Relaxed structures from a DFT study of interstitial H in amorphous In-Ga-Zn oxide (In:Ga:Zn = 3:2:1)

They can include metastable forms and reference structures, such as a clean host or a free molecule. Learned potentials proposed many of the starting structures, and made any amorphous part.

A periodic cell (Ga24HIn36O102Zn12, charge -1), relaxed in HSE06:
175
Lattice="13.0706 0 0 0 13.0706 0 0 0 13.0706" pbc="T T T"
Zn 5.886 8.233 -0.001
In 2.156 12.738 0.004
Ga 10.953 2.067 0.122
O 7.052 12.256 0.158
O 12.126 9.25 0.3
O 10.352 12.061 0.328
Ga 5.482 11.28 0.4
O 8.776 9.214 0.644
Zn 8.151 2.496 0.673
In 12.256 11.321 0.696
O 10.282 3.664 0.84
O 6.266 1.793 0.857
O 0.619 3.063 0.895
O 3.228 1.365 1.01
O 4.524 4.045 1.098
Ga 7.863 5.867 1.101
Zn 0.621 8.309 1.073
O 3.862 11.802 1.126
Zn 4.575 5.987 1.184
In 10.554 8.094 1.155
O 5.923 9.76 1.371
O 6.476 6.922 1.518
O 11.457 1.197 1.646
In 2.584 3.443 1.627
O 7.703 4.139 1.617
Ga 0.041 5.302 1.561
O 9.669 6.096 1.62
O 0.926 12.226 1.578
Ga 7.17 0.069 1.831
O 1.788 5.359 2.15
O 12.358 7.024 2.086
In 3.833 9.458 2.067
O 8.513 1.274 2.261
O 1.751 9.307 2.283
Ga 4.114 0.389 2.361
In 7.816 9.721 2.426
In 10.056 12.792 2.386
In 6.014 3.361 2.473
O 8.282 11.682 2.495
Ga 10.241 4.458 2.564
O 4.08 7.354 2.559
In 12.831 2.295 2.716
O 11.542 11.3 2.735
O 12.128 4.335 2.832
O 5.729 12.644 2.887
O 9.878 8.666 3.219
O 4.705 1.975 3.277
Ga 1.258 12.393 3.362
O 1.638 2.949 3.54
Zn 2.517 6.602 3.474
O 5.115 4.96 3.571
O 2.906 0.066 3.747
In 5.966 6.922 3.707
Ga 11.075 9.949 3.867
O 0.087 0.657 4.019
Ga 12.168 7.036 3.96
O 7.286 8.542 3.955
Ga 1.185 9.467 4.043
O 4.304 10.098 3.977
O 9.898 3.58 4.123
O 12.516 8.844 4.065
Zn 8.863 1.932 4.16
O 7.838 5.97 4.168
O 9.846 0.227 4.526
Ga 8.998 7.363 4.529
O 7.06 2.775 4.562
Zn 0.965 4.393 4.685
O 0.524 6.266 4.744
O 10.654 6.353 4.716
O 1.084 11.147 4.668
Zn 2.378 1.646 4.791
In 5.465 11.599 4.76
Ga 5.53 1.814 4.92
O 2.232 8.211 4.886
Ga 4.388 4.556 5.18
O 2.789 5.445 5.27
In 11.834 12.754 5.27
O 10.774 10.884 5.374
O 7.359 10.956 5.407
Zn 7.504 4.594 5.54
O 4.017 2.755 5.596
Zn 3.898 8.925 5.642
O 5.378 7.576 5.708
O 5.767 0.307 5.878
O 12.74 3.674 5.948
In 10.794 4.521 5.926
In 6.828 9.05 6.09
In 9.058 11.758 6.125
Ga 1.775 6.856 6.166
O 8.743 8.134 6.183
O 5.719 4.895 6.374
H 12.542 8.903 6.478
O 4.92 10.373 6.548
O 11.463 1.354 6.56
O 1.729 1.595 6.647
O 8.931 4.539 6.821
Ga 0.017 2.2 7.028
O 12.686 11.973 7.006
O 3.191 7.648 7.328
O 8.778 0.38 7.355
In 1.546 11.895 7.518
In 3.493 2.681 7.606
In 4.742 6.267 7.566
O 0.799 6.731 7.677
In 11.97 10.033 7.658
In 6.753 0.645 7.764
O 9.777 10.616 7.868
Ga 10.401 1.155 8.009
O 5.556 2.291 8.08
O 11.262 4.981 8.108
In 9.081 8.537 8.19
O 7.083 9.127 8.219
Ga 4.786 11.053 8.228
O 3.432 12.323 8.21
O 3.543 4.66 8.281
Zn 12.121 6.675 8.369
O 1.261 9.961 8.447
O 11.032 8.219 8.648
O 12.75 2.056 8.836
In 9.165 4.917 8.887
O 6.143 12.105 8.857
In 1.895 7.951 9.003
O 9.861 2.565 9.066
O 5.486 6.846 9.392
O 1.079 12.622 9.429
O 2.845 2.308 9.465
O 4.6 9.696 9.513
O 10.777 0.098 9.581
Ga 6.224 2.986 9.646
O 8.688 6.963 9.584
Ga 6.086 8.566 9.622
In 11.844 3.627 9.74
O 7.304 4.445 9.672
Zn 9.93 11.29 9.683
O 11.94 10.483 9.884
O 7.186 1.42 9.988
In 2.956 0.381 10.107
O 12.965 7.429 10.221
In 3.002 4.264 10.285
In 0.934 10.712 10.443
In 12.697 0.479 10.522
In 9.175 1.184 10.547
O 2.555 6.352 10.536
O 0.649 4.125 10.714
O 10.361 4.662 10.663
In 11.377 8.667 10.749
O 2.325 8.993 10.831
O 8.494 12.194 10.838
O 9.404 9.542 10.918
In 6.385 12.665 10.897
O 5.155 3.768 10.977
In 6.24 5.716 11.006
Ga 3.859 10.131 11.237
O 4.673 0.752 11.327
Ga 8.636 7.73 11.298
O 6.829 8.27 11.323
O 2.769 11.623 11.338
In 0.622 6.066 11.533
O 1.493 1.104 11.663
O 12.069 2.156 11.718
O 5.495 10.926 11.679
Ga 3.104 7.512 11.991
O 0.104 11.914 12.003
Ga 0.941 2.821 12.121
O 10.329 7.38 12.155
O 2.712 3.54 12.286
O 8.014 5.981 12.294
O 4.749 6.556 12.361
O 9.307 1.715 12.461
In 10.312 5.286 12.55
In 8.846 10.982 12.541
In 4.6 2.406 12.629
O 3.943 9.03 12.844
O 12.377 5.391 12.962
O 1.632 7.132 13.022

A periodic cell (Ga24HIn36O102Zn12, charge -1), relaxed in r2SCAN:
175
Lattice="13.0706 0 0 0 13.0706 0 0 0 13.0706" pbc="T T T"
Zn 5.994 8.345 0.032
O 6.971 12.374 0.132
Ga 11.05 2.152 0.247
O 12.111 9.258 0.228
O 10.486 12.198 0.328
Ga 5.477 11.309 0.425
O 8.74 9.256 0.71
In 12.332 11.338 0.718
Zn 8.22 2.567 0.771
O 0.672 3.319 0.796
O 10.263 3.758 0.868
O 3.207 1.345 1.035
O 6.275 1.809 0.961
Zn 4.449 5.949 1.034
Ga 7.81 5.833 1.104
Zn 0.596 8.222 1.122
O 3.818 11.748 1.112
O 4.437 3.998 1.162
In 10.505 8.083 1.252
Ga 0.105 5.142 1.438
O 6.345 6.854 1.351
O 5.92 9.797 1.417
O 0.973 12.211 1.567
O 7.653 4.139 1.717
O 9.556 6.168 1.709
Ga 7.145 0.157 1.818
O 11.491 1.377 1.843
In 2.528 3.353 1.839
O 12.336 7.116 2.119
In 3.79 9.475 2.057
O 1.805 5.386 2.166
O 8.351 11.717 2.234
O 8.522 1.291 2.32
O 1.68 9.318 2.28
Ga 4.067 0.347 2.398
In 10.141 12.85 2.417
O 4.048 7.339 2.472
In 5.952 3.334 2.556
Ga 10.216 4.594 2.609
In 7.828 9.792 2.556
O 11.518 11.17 2.733
O 12.1 4.513 2.814
O 5.72 12.608 2.861
O 9.82 8.678 3.274
O 4.618 1.935 3.392
In 12.467 2.482 3.387
Ga 1.183 12.381 3.376
Zn 2.577 6.536 3.485
O 4.98 4.885 3.647
In 5.868 6.832 3.649
O 1.578 2.901 3.69
O 2.87 13.05 3.769
O 7.219 8.415 3.876
O 12.993 0.532 4.004
O 10.012 3.409 4.023
Ga 12.191 6.892 3.971
Ga 11.089 9.87 3.952
O 4.241 10.065 3.999
O 7.745 5.857 4.122
Ga 1.129 9.424 4.053
Zn 8.792 1.895 4.206
O 12.489 8.729 4.345
Ga 8.926 7.264 4.437
O 10.554 6.195 4.504
O 9.785 0.161 4.566
O 7.002 2.739 4.627
O 1.026 11.106 4.702
O 2.188 8.123 4.836
In 5.45 11.567 4.753
Zn 2.394 1.55 4.873
O 0.353 6.103 5.034
Ga 5.456 1.79 5.055
Zn 1.12 4.29 5.083
O 7.423 10.845 5.171
Ga 4.329 4.443 5.292
O 2.812 5.484 5.308
In 11.77 12.712 5.371
O 12.518 3.271 5.465
O 10.748 10.785 5.467
Zn 7.437 4.57 5.579
Zn 3.873 8.878 5.629
O 5.332 7.504 5.676
O 3.93 2.666 5.815
In 10.783 4.443 5.841
O 5.807 0.235 5.913
In 6.808 8.975 6.043
O 8.667 7.999 6.103
In 9 11.718 6.145
Ga 1.731 6.844 6.186
O 5.69 4.84 6.433
O 1.45 0.969 6.471
O 5.033 10.289 6.529
O 11.421 1.319 6.648
O 8.933 4.499 6.769
Ga 0.077 2.137 7.007
O 1.482 3.578 7.122
O 12.561 11.909 7.093
O 3.191 7.689 7.301
In 1.515 12.053 7.316
O 8.769 0.332 7.396
In 4.747 6.275 7.572
H 1.29 4.36 7.668
O 11.239 8.214 7.653
In 6.761 0.656 7.83
O 0.875 6.597 7.775
In 11.961 10.107 7.789
In 3.431 2.618 7.983
O 11.366 4.904 7.964
In 9.217 8.511 8.036
O 9.718 10.618 7.958
Ga 10.375 1.108 8.085
O 5.675 2.372 8.096
O 3.409 12.146 8.134
O 7.159 9.062 8.191
Ga 4.822 11.008 8.201
Zn 12.107 6.668 8.318
O 1.091 9.927 8.26
O 3.774 4.625 8.598
In 9.28 4.908 8.816
O 12.809 2.006 8.854
In 1.867 8.049 8.943
O 6.148 12.082 8.893
O 9.896 2.563 9.138
O 1.084 12.658 9.336
O 5.521 6.834 9.403
O 4.643 9.651 9.502
O 7.415 4.538 9.599
O 8.972 7.071 9.55
Ga 6.14 8.55 9.594
O 10.772 0.058 9.653
Ga 6.382 3.038 9.653
In 11.889 3.585 9.733
Zn 9.84 11.271 9.781
In 3 0.545 9.894
O 7.263 1.431 10.038
O 11.951 10.448 9.957
O 12.702 7.52 10.144
In 0.998 10.81 10.329
O 2.406 6.562 10.444
In 12.728 0.515 10.528
In 3.455 4.756 10.624
O 10.506 4.82 10.565
In 9.238 1.18 10.682
O 0.643 4.188 10.684
O 2.285 9.136 10.789
In 6.381 12.694 10.94
In 6.415 5.766 11.02
O 9.496 9.639 11.037
O 8.497 12.206 10.959
O 5.42 3.77 11.096
Ga 8.759 7.878 11.235
In 11.529 8.872 11.235
Ga 3.898 10.189 11.192
O 2.862 11.728 11.221
O 4.671 0.809 11.307
O 6.886 8.132 11.322
In 0.474 6.134 11.41
O 1.544 1.2 11.544
O 5.556 10.877 11.705
O 12.08 2.188 11.765
Ga 3.026 7.596 11.941
O 0.201 11.94 12
Ga 1.026 2.932 12.059
O 2.844 3.508 12.115
O 4.487 6.282 12.136
O 8.09 5.84 12.32
O 10.279 7.414 12.25
In 10.262 5.291 12.5
O 9.373 1.738 12.594
In 4.637 2.401 12.68
O 4.031 8.961 12.764
In 8.842 11.12 12.761
O 1.549 7.172 12.932
O 12.301 5.568 12.955
In 2.162 12.772 12.983

A periodic cell (Ga24HIn36O102Zn12, charge -1), relaxed in HSE06:
175
Lattice="13.0706 0 0 0 13.0706 0 0 0 13.0706" pbc="T T T"
Zn 5.979 8.319 0.022
Ga 11.029 2.145 0.244
O 12.103 9.258 0.226
O 7 12.333 0.176
Ga 5.476 11.304 0.423
O 10.454 12.19 0.35
O 8.766 9.285 0.707
In 12.308 11.341 0.7
Zn 8.171 2.525 0.754
O 0.702 3.339 0.766
O 10.26 3.767 0.831
O 3.193 1.35 1.03
O 6.242 1.793 0.956
Zn 4.461 5.941 1.039
Ga 7.811 5.807 1.097
Zn 0.592 8.213 1.118
O 3.831 11.765 1.114
O 4.399 3.989 1.163
O 6.355 6.839 1.346
In 10.503 8.069 1.252
Ga 0.103 5.13 1.431
O 5.911 9.785 1.405
O 0.956 12.201 1.539
O 7.63 4.116 1.702
O 9.549 6.156 1.713
Ga 7.146 0.115 1.859
O 11.455 1.395 1.856
In 2.508 3.346 1.858
O 12.322 7.121 2.124
In 3.813 9.465 2.086
O 1.795 5.383 2.169
O 8.506 1.275 2.312
O 1.716 9.28 2.274
Ga 4.061 0.354 2.392
O 8.334 11.712 2.36
In 10.13 12.842 2.436
In 5.93 3.329 2.539
O 4.07 7.338 2.49
In 7.827 9.775 2.522
Ga 10.217 4.566 2.565
O 11.508 11.169 2.706
O 12.092 4.489 2.794
O 5.703 12.625 2.897
O 9.83 8.668 3.264
Ga 1.167 12.393 3.344
O 4.605 1.947 3.389
In 12.437 2.477 3.413
Zn 2.582 6.534 3.485
O 5.006 4.891 3.647
O 2.838 0.01 3.738
O 1.547 2.904 3.697
In 5.888 6.842 3.661
O 7.219 8.443 3.874
Ga 11.091 9.876 3.93
O 12.972 0.529 3.989
O 9.996 3.44 4.013
Ga 12.19 6.911 3.976
Ga 1.137 9.422 4.034
O 4.265 10.082 4.004
O 7.752 5.883 4.133
Zn 8.792 1.909 4.186
O 12.493 8.743 4.324
Ga 8.939 7.278 4.442
O 9.806 0.19 4.572
O 6.993 2.738 4.622
O 10.573 6.23 4.556
O 1.023 11.107 4.637
In 5.472 11.568 4.773
Zn 2.383 1.552 4.875
O 2.194 8.141 4.85
Ga 5.45 1.794 5.043
O 0.375 6.117 5.008
Zn 1.095 4.293 5.09
Ga 4.33 4.448 5.281
O 2.816 5.485 5.302
O 7.407 10.864 5.262
O 10.729 10.811 5.422
In 11.79 12.694 5.369
O 12.478 3.269 5.484
Zn 7.434 4.572 5.573
Zn 3.886 8.882 5.629
O 5.35 7.519 5.679
O 3.935 2.674 5.815
In 10.768 4.472 5.836
O 5.788 0.248 5.916
O 8.665 8.014 6.101
In 6.812 8.982 6.055
In 9.018 11.733 6.139
Ga 1.743 6.848 6.18
O 5.681 4.857 6.424
O 1.43 0.961 6.467
O 5.018 10.296 6.543
O 11.451 1.254 6.681
O 8.934 4.506 6.77
Ga 0.072 2.132 7.02
O 12.61 11.827 7.037
O 1.478 3.571 7.113
O 3.207 7.666 7.312
O 8.76 0.326 7.399
In 1.519 12.084 7.358
In 4.755 6.268 7.579
H 1.292 4.342 7.668
O 11.248 8.224 7.661
In 6.755 0.655 7.817
O 0.874 6.638 7.762
In 11.998 10.087 7.836
O 9.748 10.62 7.949
In 3.456 2.624 7.988
O 11.354 4.912 7.971
In 9.232 8.524 8.015
Ga 10.366 1.095 8.089
O 5.696 2.372 8.105
O 7.174 9.058 8.195
Ga 4.819 11.013 8.211
O 3.397 12.137 8.172
Zn 12.111 6.672 8.328
O 1.109 9.922 8.304
O 3.783 4.623 8.603
In 9.28 4.915 8.807
O 12.808 2.018 8.866
In 1.889 8.048 8.94
O 6.137 12.101 8.889
O 9.895 2.544 9.136
O 5.544 6.825 9.399
O 1.072 12.663 9.357
O 8.993 7.088 9.532
O 4.666 9.657 9.515
O 7.427 4.538 9.591
Ga 6.151 8.545 9.588
O 10.769 0.054 9.663
Ga 6.4 3.036 9.66
In 11.872 3.583 9.731
Zn 9.836 11.272 9.77
In 2.993 0.563 9.905
O 7.269 1.43 10.048
O 11.974 10.424 9.977
O 12.68 7.493 10.174
In 1.008 10.813 10.345
O 2.409 6.558 10.443
In 12.722 0.519 10.541
In 3.499 4.782 10.623
O 10.477 4.79 10.562
In 9.236 1.177 10.678
O 0.599 4.192 10.7
O 2.297 9.133 10.781
In 6.375 12.702 10.928
In 6.441 5.759 11.013
O 9.515 9.649 11.038
O 8.481 12.207 10.954
O 5.445 3.778 11.1
Ga 8.77 7.897 11.205
In 11.536 8.861 11.248
Ga 3.901 10.195 11.194
O 2.851 11.724 11.241
O 4.675 0.816 11.299
O 6.905 8.134 11.313
In 0.484 6.127 11.42
O 1.543 1.193 11.55
O 5.548 10.911 11.703
O 12.071 2.163 11.775
Ga 3.027 7.602 11.933
Ga 1.042 2.934 12.04
O 2.862 3.493 12.043
O 0.18 11.944 11.993
O 4.498 6.289 12.131
O 8.088 5.811 12.32
O 10.257 7.419 12.252
In 10.266 5.3 12.48
O 9.36 1.74 12.579
In 4.62 2.398 12.675
O 4.043 8.96 12.742
In 8.846 11.117 12.731
O 1.555 7.174 12.921
O 12.295 5.594 12.961
In 2.156 12.773 12.987

A periodic cell (Ga24In36O102Zn12), relaxed in r2SCAN:
174
Lattice="13.0706 0 0 0 13.0706 0 0 0 13.0706" pbc="T T T"
Zn 5.958 8.297 0.012
O 6.967 12.337 0.093
Ga 11.064 2.091 0.221
O 12.097 9.248 0.185
O 10.468 12.188 0.324
Ga 5.466 11.277 0.391
Zn 8.236 2.534 0.691
O 8.761 9.244 0.68
In 12.297 11.306 0.717
O 0.693 3.277 0.768
O 10.264 3.708 0.798
O 6.282 1.785 0.854
O 3.185 1.304 0.983
Ga 7.809 5.827 1.048
Zn 4.372 5.93 1.038
O 4.402 3.973 1.11
Zn 0.582 8.22 1.109
O 3.819 11.731 1.111
In 10.51 8.055 1.232
O 6.336 6.832 1.324
Ga 0.127 5.095 1.394
O 5.91 9.769 1.378
O 7.679 4.12 1.629
O 0.928 12.181 1.592
O 9.561 6.132 1.654
Ga 7.148 0.133 1.776
In 2.526 3.31 1.849
O 11.488 1.362 1.85
O 1.841 5.367 2.077
O 12.319 7.132 2.099
In 3.777 9.458 2.054
O 8.339 11.708 2.229
Ga 4.065 0.303 2.345
O 8.515 1.281 2.265
O 1.665 9.32 2.27
In 5.974 3.327 2.44
In 10.132 12.834 2.411
Ga 10.212 4.537 2.518
O 4.013 7.328 2.464
In 7.829 9.775 2.504
O 11.507 11.155 2.739
O 12.09 4.509 2.761
O 5.733 12.62 2.853
O 4.622 1.933 3.244
O 9.814 8.657 3.267
In 12.47 2.492 3.392
Ga 1.188 12.364 3.391
O 5.071 4.917 3.53
Zn 2.485 6.524 3.469
In 5.889 6.882 3.581
O 1.576 2.897 3.69
O 2.887 13.035 3.742
Ga 12.211 6.873 3.946
O 7.201 8.465 3.872
O 13.046 0.55 4.044
O 9.997 3.419 3.975
Ga 1.121 9.417 4.05
Ga 11.082 9.847 3.955
O 4.276 10.049 3.977
O 7.769 5.892 4.09
Zn 8.801 1.891 4.152
O 12.489 8.716 4.354
O 7.006 2.738 4.529
Ga 8.964 7.267 4.456
O 9.797 0.169 4.552
O 10.6 6.226 4.578
O 1.032 11.097 4.718
In 5.443 11.57 4.732
Zn 2.348 1.515 4.849
O 0.524 6.103 4.831
O 2.223 8.158 4.827
Ga 5.471 1.762 4.885
Ga 4.409 4.497 5.145
Zn 1.158 4.257 5.191
O 7.394 10.881 5.212
O 2.892 5.493 5.311
O 12.501 3.285 5.443
In 11.786 12.697 5.36
Zn 7.452 4.569 5.499
O 10.745 10.783 5.465
O 3.984 2.704 5.608
Zn 3.893 8.871 5.61
O 5.363 7.487 5.662
In 10.766 4.426 5.816
O 5.766 0.276 5.876
In 6.807 8.995 6.02
Ga 1.77 6.854 6.144
O 8.654 8.007 6.109
In 8.995 11.743 6.139
O 5.693 4.755 6.42
O 1.571 0.888 6.525
O 4.97 10.32 6.522
O 11.484 1.309 6.639
O 8.908 4.437 6.729
Ga 0.166 2.116 7.01
O 1.498 3.489 7.042
O 12.567 11.913 7.101
O 8.701 0.4 7.333
O 3.231 7.655 7.293
In 1.539 11.994 7.335
In 4.821 6.29 7.518
In 3.386 2.982 7.612
O 0.775 6.846 7.641
O 11.173 8.244 7.71
In 11.926 10.115 7.748
In 6.659 0.655 7.793
O 11.326 4.932 7.936
O 9.68 10.643 7.935
Ga 10.344 1.116 8.004
In 9.162 8.519 8.061
O 7.112 9.084 8.176
Ga 4.845 10.994 8.211
O 3.467 12.22 8.246
Zn 12.069 6.682 8.295
O 1.12 9.979 8.26
O 5.169 2.099 8.352
O 3.898 4.661 8.665
In 9.218 4.842 8.784
O 12.871 1.996 8.863
In 1.895 8.069 8.895
O 6.208 12.032 8.859
O 9.905 2.576 9.059
O 5.524 6.835 9.381
O 1.12 12.624 9.354
O 7.287 4.448 9.455
O 8.87 7.02 9.537
O 4.606 9.631 9.489
O 10.753 0.074 9.585
Ga 6.194 2.987 9.649
In 11.924 3.629 9.619
Ga 6.127 8.55 9.594
Zn 9.832 11.286 9.75
O 7.231 1.435 9.883
O 11.916 10.451 9.937
In 3.026 0.229 10.062
O 12.657 7.506 10.123
O 2.37 6.562 10.406
In 0.928 10.759 10.362
In 12.71 0.513 10.476
O 10.456 4.738 10.527
In 9.219 1.221 10.591
O 0.617 4.187 10.677
In 3.454 4.804 10.668
O 2.251 9.113 10.765
In 6.429 5.733 10.942
O 8.509 12.233 10.929
In 6.417 12.667 10.892
O 9.451 9.614 10.99
O 5.415 3.768 11.146
O 4.689 0.83 11.174
Ga 8.721 7.832 11.232
In 11.48 8.852 11.198
Ga 3.881 10.122 11.197
O 6.854 8.144 11.316
In 0.446 6.136 11.383
O 2.807 11.623 11.35
O 1.601 1.16 11.48
O 5.512 10.899 11.659
O 12.139 2.133 11.777
Ga 2.99 7.579 11.923
Ga 1.003 2.898 12.019
O 2.829 3.444 12.029
O 0.159 11.958 11.999
O 4.45 6.272 12.122
O 10.265 7.39 12.222
O 8.079 5.854 12.254
O 9.392 1.698 12.52
In 10.273 5.264 12.454
In 4.598 2.377 12.655
O 4.012 8.935 12.743
In 8.849 11.103 12.718
O 12.296 5.55 12.938
O 1.518 7.168 12.911
In 2.08 12.757 13.035
